Relaxed structures from a DFT study of CO adsorbed on hydroxylated hexagonal La2O3(0001), with 10.0 OH per nm²

They can include metastable forms and reference structures, such as a clean host or a free molecule. Learned potentials proposed many of the starting structures, and made any amorphous part.

A slab (CH12La36O61), relaxed in r2SCAN+rVV10 with the first 45 atoms held:
110
Lattice="11.7859 0 0 -5.893 10.2069 0 0 0 29" pbc="T T F"
O 1.963 1.134 5
O 5.891 1.134 5
O 9.82 1.134 5
O -0.001 4.536 5
O 3.927 4.536 5
O 7.856 4.536 5
O -1.966 7.938 5
O 1.963 7.938 5
O 5.891 7.938 5
La -0.001 2.267 5.603
La 3.928 2.267 5.603
La 7.856 2.267 5.603
La -1.965 5.67 5.603
La 1.963 5.67 5.603
La 5.892 5.67 5.603
La -3.93 9.072 5.603
La -0.001 9.072 5.603
La 3.928 9.072 5.603
O 3.926 0 7.106
O 7.855 0 7.106
O 11.784 0 7.106
O 1.962 3.402 7.106
O 5.891 3.402 7.106
O 9.82 3.402 7.106
O -0.002 6.805 7.106
O 3.926 6.805 7.106
O 7.855 6.805 7.106
La 1.96 1.131 8.585
La 5.888 1.131 8.585
La 9.817 1.131 8.585
La -0.005 4.533 8.585
La 3.924 4.533 8.585
La 7.853 4.533 8.585
La -1.969 7.936 8.585
La 1.96 7.936 8.585
La 5.888 7.936 8.585
O -0.004 2.265 9.241
O 3.924 2.265 9.241
O 7.853 2.265 9.241
O -1.968 5.668 9.241
O 1.96 5.668 9.241
O 5.889 5.668 9.241
O -3.933 9.07 9.241
O -0.004 9.07 9.241
O 3.924 9.07 9.241
O 1.884 1.149 11.039
O 5.872 1.059 11.009
O 9.893 1.186 11.044
O 5.889 7.934 10.962
O 3.968 4.571 11.117
O 7.779 4.564 11.081
O -1.894 7.87 11.112
O 1.946 7.92 11.133
O -0.009 4.552 11.236
La 3.889 2.216 11.68
La 7.848 2.213 11.695
La 2.028 5.648 11.74
La 5.889 5.778 11.731
La -3.938 9.049 11.721
La 0 9.089 11.672
La 3.992 9.12 11.742
La 0.001 2.258 11.799
La -2.066 5.628 11.75
O 5.804 2.783 13.233
O -5.668 9.867 13.242
O 2.391 3.175 13.301
O -4.006 7.084 13.284
O 4.06 7.315 13.313
O 3.662 0.115 13.365
O 8.16 0.255 13.395
O 9.168 3.252 13.352
H 5.876 3.662 13.687
O 0.062 8.714 14.015
O -1.601 5.838 14.119
O 1.738 5.839 14.104
O 5.847 5.2 14.235
O -0.129 2.342 14.421
La 1.846 1.143 14.605
La 5.915 7.784 14.737
La 5.829 0.808 14.811
La 3.666 4.563 14.824
La 8.079 4.75 14.802
La 9.558 1.441 14.918
La -1.946 7.984 14.934
La 2.128 8.022 14.878
La 0.05 4.616 15.17
O 3.935 2.204 15.719
O 7.316 2.572 15.745
O -4.039 9.289 15.833
O 4.437 9.486 15.769
O 3.941 6.648 16.181
O 0.102 6.894 16.284
O -1.92 3.652 16.389
O -3.813 6.631 16.356
O 1.732 9.989 16.353
H 3.655 2.384 16.624
O 2.017 4.053 16.636
H 3.989 9.355 16.613
O -1.112 9.652 16.576
H 7.442 2.349 16.674
H -4.032 8.801 16.663
H 1.059 9.843 17.031
H -1.842 10.12 16.991
H 3.937 6.65 17.142
H -0.012 7.374 17.11
H -2.123 3.696 17.327
H 8.032 6.48 17.303
C 0.786 1.629 17.365
H 1.981 4.627 17.408
O 0.259 1.779 18.352

A slab (CH12La36O61), relaxed in r2SCAN+rVV10 with the first 45 atoms held:
110
Lattice="11.7859 0 0 -5.893 10.2069 0 0 0 29" pbc="T T F"
O 1.963 1.134 5
O 5.891 1.134 5
O 9.82 1.134 5
O -0.001 4.536 5
O 3.927 4.536 5
O 7.856 4.536 5
O -1.966 7.938 5
O 1.963 7.938 5
O 5.891 7.938 5
La -0.001 2.267 5.603
La 3.928 2.267 5.603
La 7.856 2.267 5.603
La -1.965 5.67 5.603
La 1.963 5.67 5.603
La 5.892 5.67 5.603
La -3.93 9.072 5.603
La -0.001 9.072 5.603
La 3.928 9.072 5.603
O 3.926 0 7.106
O 7.855 0 7.106
O 11.784 0 7.106
O 1.962 3.402 7.106
O 5.891 3.402 7.106
O 9.82 3.402 7.106
O -0.002 6.805 7.106
O 3.926 6.805 7.106
O 7.855 6.805 7.106
La 1.96 1.131 8.585
La 5.888 1.131 8.585
La 9.817 1.131 8.585
La -0.005 4.533 8.585
La 3.924 4.533 8.585
La 7.853 4.533 8.585
La -1.969 7.936 8.585
La 1.96 7.936 8.585
La 5.888 7.936 8.585
O -0.004 2.265 9.241
O 3.924 2.265 9.241
O 7.853 2.265 9.241
O -1.968 5.668 9.241
O 1.96 5.668 9.241
O 5.889 5.668 9.241
O -3.933 9.07 9.241
O -0.004 9.07 9.241
O 3.924 9.07 9.241
O 5.882 1.049 11.013
O 1.893 1.157 11.036
O 5.885 7.931 10.963
O 9.89 1.184 11.05
O 3.977 4.573 11.108
O 7.779 4.575 11.072
O -1.917 7.875 11.128
O 1.945 7.903 11.127
O -0.008 4.564 11.255
La 3.909 2.214 11.673
La 7.848 2.228 11.685
La 2.04 5.642 11.749
La 5.89 5.782 11.745
La -3.963 9.073 11.742
La 0.002 9.069 11.654
La 3.987 9.111 11.745
La 0.007 2.253 11.787
La -2.075 5.627 11.767
O 5.841 2.79 13.207
O 6.015 9.874 13.243
O 2.483 3.181 13.311
O -4.052 7.147 13.301
O 4.059 7.269 13.315
O 3.636 0.132 13.396
O 8.145 0.24 13.384
O 9.141 3.276 13.363
H 5.891 3.65 13.696
O 0.05 8.658 13.982
O -1.679 5.844 14.146
O 1.733 5.798 14.139
O -0.099 2.379 14.316
O 5.863 5.184 14.294
La 5.892 0.766 14.738
La 1.924 1.288 14.688
La 5.896 7.835 14.746
La 9.644 1.416 14.827
La 3.677 4.573 14.85
La 8.066 4.717 14.892
La -2.001 8.021 14.899
La 2.106 7.992 14.897
La 0 4.636 15.183
O 4.153 2.235 15.679
O 7.417 2.445 15.743
O 4.318 9.441 15.783
O -4.102 9.426 15.888
O 3.899 6.598 16.233
O -3.805 6.756 16.316
O 0.092 6.889 16.282
O 1.851 3.537 16.387
O -1.893 3.605 16.405
O 1.652 9.901 16.406
O -1.137 9.661 16.542
H 7.537 2.049 16.614
H 4.034 2.216 16.632
H 3.823 9.394 16.61
H -4.056 8.856 16.662
H 0.9 9.737 16.995
H -1.895 10.068 16.97
H -0.036 7.369 17.105
H 3.852 6.714 17.186
H 1.977 3.469 17.336
H 9.634 3.532 17.327
H 7.982 6.539 17.252
C 6.238 4.407 17.45
O 5.259 4.081 17.911
